Relaxed surfaces of Zr2Si3 (Pmmn)

Miller indices refer to the conventional cell with roughly a = 3.7 Å, b = 3.7 Å, c = 49.1 Å. A slab's termination, or an adsorbate's site, needn't be the most stable one. Unless it was free, the lattice is the bulk crystal's, which may come from another functional.

A (001) slab (24 Si and 16 Zr atoms), relaxed in PBEsol:
40
Lattice="3.7009 0 0 0 3.715 0 0 0 61.4266" pbc="T T F"
Si 2.776 0.929 7.426
Si 0.925 2.786 7.445
Zr 2.776 2.786 9.624
Si 0.925 0.929 10.199
Si 2.776 0.929 11.841
Zr 0.925 2.786 12.581
Si 0.925 0.929 14.69
Si 2.776 2.786 14.687
Zr 2.776 0.929 16.795
Si 0.925 2.786 17.551
Si 2.776 2.786 19.107
Zr 0.925 0.929 19.756
Zr 2.776 2.786 21.842
Si 0.925 0.929 22.497
Si 2.776 0.929 24.061
Zr 0.925 2.786 24.721
Zr 2.776 0.929 26.789
Si 0.925 2.786 27.455
Si 2.776 2.786 29.016
Zr 0.925 0.929 29.681
Zr 2.776 2.786 31.746
Si 0.925 0.929 32.411
Si 2.776 0.929 33.972
Zr 0.925 2.786 34.637
Zr 2.776 0.929 36.705
Si 0.925 2.786 37.365
Si 2.776 2.786 38.929
Zr 0.925 0.929 39.585
Zr 2.776 2.786 41.67
Si 0.925 0.929 42.319
Si 2.776 0.929 43.876
Zr 0.925 2.786 44.632
Si 0.925 0.929 46.739
Si 2.776 2.786 46.737
Zr 2.776 0.929 48.845
Si 0.925 2.786 49.586
Si 2.776 2.786 51.227
Zr 0.925 0.929 51.802
Si 2.776 0.929 53.982
Si 0.925 2.786 54

A (112) slab (96 Si and 64 Zr atoms), relaxed in PBEsol with the first 64 atoms held:
160
Lattice="5.2438 0 0 -0.02 49.046 0 0 0 25.5066" pbc="T T F"
Si 3.913 18.196 10.881
Zr 1.281 43.114 10.924
Zr 1.291 18.849 10.951
Si 3.903 43.808 10.998
Si 2.607 8.734 11.182
Si 5.229 8.739 11.183
Zr 3.913 20.905 11.173
Si 1.291 21.566 11.244
Si 2.597 33.106 11.166
Zr 5.219 33.757 11.236
Zr 2.597 35.831 11.459
Si 5.219 36.473 11.528
Si 1.281 48.164 11.467
Si 3.903 48.164 11.467
Si 1.301 1.443 11.717
Si 3.923 1.443 11.717
Si 5.229 13.134 11.655
Zr 2.607 13.776 11.724
Zr 5.229 15.849 11.947
Si 3.913 28.04 11.94
Si 2.607 16.501 12.017
Zr 1.291 28.702 12.011
Si 2.597 40.873 12.001
Si 5.219 40.868 12.001
Si 1.301 5.798 12.185
Zr 3.913 30.758 12.232
Zr 3.923 6.492 12.26
Si 1.291 31.411 12.302
Si 2.597 45.238 12.471
Zr 5.219 46.01 12.554
Zr 1.301 10.683 12.71
Si 5.229 22.976 12.714
Si 3.923 11.45 12.793
Zr 2.607 23.637 12.785
Zr 5.229 25.689 13.005
Si 3.913 37.876 12.997
Si 2.607 26.351 13.077
Zr 1.291 38.643 13.08
Zr 2.617 3.316 13.237
Si 5.239 4.088 13.32
Si 1.301 17.916 13.488
Zr 3.913 42.834 13.531
Zr 3.923 18.568 13.558
Si 1.291 43.528 13.605
Si 2.617 8.459 13.79
Si 5.239 8.454 13.789
Zr 1.301 20.625 13.779
Si 5.229 32.825 13.773
Zr 2.607 33.477 13.843
Si 3.923 21.286 13.851
Zr -0.015 35.55 14.066
Si 2.607 36.192 14.135
Si 1.291 47.884 14.074
Si 3.913 47.883 14.074
Si 1.311 1.163 14.324
Si 3.933 1.162 14.324
Si 2.617 12.853 14.262
Zr -0.005 13.496 14.331
Si 1.301 27.76 14.547
Zr 2.617 15.569 14.554
Si -0.005 16.221 14.624
Zr 3.923 28.421 14.618
Si -0.015 40.592 14.608
Si 2.607 40.587 14.608
Si 0.052 23.563 7.394
Zr 2.618 24.226 7.673
Si 3.925 38.457 7.738
Si 2.663 26.929 7.759
Zr 5.23 26.222 7.884
Zr 1.287 39.156 8.032
Si 5.191 4.753 8.07
Zr 2.581 3.965 8.199
Si 1.329 18.509 8.178
Si 1.285 44.151 8.313
Zr 3.897 19.141 8.424
Si 3.907 21.847 8.396
Si 0.012 33.42 8.46
Zr 3.883 43.348 8.462
Zr 1.283 21.239 8.602
Zr 2.58 34.041 8.71
Si 2.564 36.754 8.7
Si 2.584 8.938 8.779
Si 5.19 8.996 8.793
Zr 5.198 36.144 8.903
Si 2.608 13.429 8.952
Si 1.133 48.4 8.995
Si 3.999 48.39 8.986
Si 1.278 28.4 9.105
Si 1.352 1.725 9.181
Si 3.829 1.722 9.181
Zr 5.191 14.063 9.207
Si 5.195 16.783 9.168
Si 3.848 6.29 9.305
Zr 2.571 16.175 9.378
Zr 3.897 28.924 9.418
Si 2.588 41.118 9.405
Si 5.199 41.128 9.428
Si 3.886 31.686 9.454
Zr 1.261 31.109 9.648
Si 5.153 45.53 9.647
Zr 1.234 6.746 9.672
Si 1.238 11.704 9.935
Zr 2.549 46.263 9.958
Zr 3.868 11.004 10.097
Si 2.64 23.228 10.114
Zr 0.001 23.926 10.17
Zr 2.621 25.977 10.392
Si 1.298 38.122 10.419
Si 0.017 26.67 10.481
Zr 3.9 38.867 10.524
Zr 5.228 3.607 10.641
Si 2.642 4.436 10.748
Si 3.918 5.481 14.749
Zr 1.314 6.178 14.814
Zr 1.288 30.483 14.852
Si 3.892 31.169 14.91
Si 5.193 44.892 15.041
Zr 2.607 45.717 15.147
Zr 3.935 10.451 15.266
Si 1.293 11.204 15.368
Zr 0.022 23.284 15.367
Si 2.641 22.704 15.564
Zr 2.638 25.472 15.599
Zr 3.966 38.323 15.69
Zr 0.039 3.058 15.828
Si 0.016 26.004 15.904
Si 1.352 37.63 15.853
Si 2.677 3.778 16.135
Zr 1.33 18.231 16.132
Zr 1.357 42.579 16.117
Si 2.628 8.176 16.342
Si 3.95 17.625 16.34
Zr 3.949 20.333 16.299
Si 0.009 8.185 16.364
Zr 0.01 33.166 16.416
Si 3.987 43.039 16.484
Si 1.275 20.965 16.553
Si 2.629 32.557 16.625
Zr 2.64 35.275 16.587
Si 1.241 47.598 16.611
Si 4.007 47.601 16.609
Si 1.458 0.923 16.795
Si 3.836 0.932 16.803
Si 5.224 35.908 16.839
Zr 2.637 13.175 16.888
Si 2.647 40.331 16.998
Si 0.009 40.385 17.012
Si 0.028 12.565 17.091
Zr 0.007 15.276 17.082
Zr 1.308 28.179 17.14
Zr 3.949 5.964 17.294
Si 2.575 15.898 17.332
Si 3.875 27.469 17.254
Si 1.305 5.183 17.446
Zr 3.92 30.177 17.35
Si 1.242 30.842 17.628
Zr 0.01 45.36 17.591
Zr 1.303 10.151 17.745
Si 2.643 44.574 17.72
Si 3.909 10.86 18.048

A (110) slab (96 Si and 64 Zr atoms), relaxed in PBEsol with the first 80 atoms held:
160
Lattice="5.2438 0 0 0 48.7648 0 0 0 24.1766" pbc="T T F"
Zr 2.617 3.195 10.122
Si 5.239 3.971 10.122
Si 2.617 8.366 10.122
Si 5.239 8.362 10.122
Si 2.617 12.787 10.122
Zr 5.239 13.432 10.122
Zr 2.617 15.518 10.122
Si 5.239 16.173 10.122
Si 2.617 22.685 10.122
Zr 5.239 23.351 10.122
Zr 2.617 25.414 10.122
Si 5.239 26.08 10.122
Si 2.617 32.592 10.122
Zr 5.239 33.247 10.122
Zr 2.617 35.332 10.122
Si 5.239 35.978 10.122
Si 2.617 40.403 10.122
Si 5.239 40.399 10.122
Si 2.617 44.794 10.122
Zr 5.239 45.57 10.122
Si 1.311 1.169 11.433
Si 3.933 1.169 11.433
Si 3.933 5.55 11.433
Zr 1.311 6.248 11.433
Zr 3.933 10.463 11.433
Si 1.311 11.234 11.433
Si 3.933 17.737 11.433
Zr 1.311 18.393 11.433
Zr 3.933 20.462 11.433
Si 1.311 21.127 11.433
Si 3.933 27.638 11.433
Zr 1.311 28.303 11.433
Zr 3.933 30.371 11.433
Si 1.311 31.028 11.433
Si 3.933 37.531 11.433
Zr 1.311 38.302 11.433
Zr 3.933 42.517 11.433
Si 1.311 43.215 11.433
Si 1.311 47.596 11.433
Si 3.933 47.595 11.433
Zr 0.005 3.195 12.744
Si 2.627 3.971 12.744
Si 0.005 8.366 12.744
Si 2.627 8.362 12.744
Si 0.005 12.787 12.744
Zr 2.627 13.432 12.744
Zr 0.005 15.518 12.744
Si 2.627 16.173 12.744
Si 0.005 22.685 12.744
Zr 2.627 23.351 12.744
Zr 0.005 25.414 12.744
Si 2.627 26.08 12.744
Si 0.005 32.592 12.744
Zr 2.627 33.247 12.744
Zr 0.005 35.332 12.744
Si 2.627 35.978 12.744
Si 0.005 40.403 12.744
Si 2.627 40.399 12.744
Si 0.005 44.794 12.744
Zr 2.627 45.57 12.744
Si 1.321 1.169 14.055
Si 3.943 1.169 14.055
Si 1.321 5.55 14.055
Zr 3.943 6.248 14.055
Zr 1.321 10.463 14.055
Si 3.943 11.234 14.055
Si 1.321 17.737 14.055
Zr 3.943 18.393 14.055
Zr 1.321 20.462 14.055
Si 3.943 21.127 14.055
Si 1.321 27.638 14.055
Zr 3.943 28.303 14.055
Zr 1.321 30.371 14.055
Si 3.943 31.028 14.055
Si 1.321 37.531 14.055
Zr 3.943 38.302 14.055
Zr 1.321 42.517 14.055
Si 3.943 43.215 14.055
Si 1.321 47.595 14.055
Si 3.943 47.596 14.055
Si 2.581 4.051 7.433
Si 5.241 12.75 7.392
Si 2.658 16.15 7.396
Si 0.039 22.685 7.398
Si 2.661 26.079 7.398
Si 0.036 32.615 7.396
Si 2.619 36.015 7.392
Si 5.203 44.714 7.433
Zr 5.212 3.292 7.633
Zr 2.579 13.441 7.591
Zr 5.223 15.459 7.592
Zr 2.605 23.376 7.59
Zr 5.227 25.389 7.59
Zr 2.601 33.306 7.592
Zr 5.201 35.324 7.591
Zr 2.59 45.473 7.633
Si 2.554 8.347 7.721
Si 5.19 8.33 7.711
Si 2.568 40.435 7.711
Si 5.176 40.418 7.721
Si 1.231 5.677 8.537
Si 3.853 43.087 8.537
Si 3.868 11.153 8.568
Si 1.275 17.762 8.569
Si 3.9 21.082 8.58
Si 1.278 27.683 8.58
Si 3.897 31.002 8.569
Si 1.246 37.611 8.568
Zr 3.862 6.22 8.83
Zr 1.258 10.504 8.805
Zr 3.895 18.321 8.823
Zr 1.277 20.523 8.83
Zr 3.899 28.242 8.83
Zr 1.273 30.444 8.823
Zr 3.879 38.261 8.805
Zr 1.24 42.545 8.83
Si 1.238 1.196 8.854
Si 3.971 1.183 8.859
Si 1.349 47.581 8.859
Si 3.86 47.569 8.854
Zr 2.678 3.219 15.349
Si 0.017 8.355 15.342
Zr 0.033 13.383 15.335
Zr 2.661 15.585 15.346
Zr 0.037 23.286 15.347
Zr 2.658 25.479 15.347
Zr 0.039 33.18 15.346
Zr 2.655 35.382 15.335
Si 2.639 40.41 15.342
Zr 0.056 45.545 15.349
Si 2.644 8.37 15.375
Si 0.022 40.395 15.375
Si 0.073 3.966 15.577
Si 2.663 12.82 15.582
Si 0.04 16.136 15.605
Si 2.658 22.726 15.596
Si 0.036 26.039 15.596
Si 2.662 32.629 15.605
Si 0.041 35.945 15.582
Si 2.695 44.799 15.577
Si 1.219 1.218 16.538
Si 4.091 1.165 16.525
Zr 1.34 6.249 16.535
Zr 3.94 10.487 16.529
Zr 1.318 38.278 16.529
Zr 3.962 42.516 16.535
Si 3.841 47.547 16.538
Si 1.469 47.6 16.525
Zr 1.331 18.427 16.59
Zr 3.952 20.438 16.587
Zr 1.331 28.327 16.587
Zr 3.952 30.338 16.59
Si 1.301 11.259 16.748
Si 3.923 37.505 16.748
Si 3.941 5.475 16.76
Si 3.897 17.738 16.782
Si 1.275 21.126 16.781
Si 3.896 27.639 16.781
Si 1.275 31.027 16.782
Si 1.319 43.29 16.76
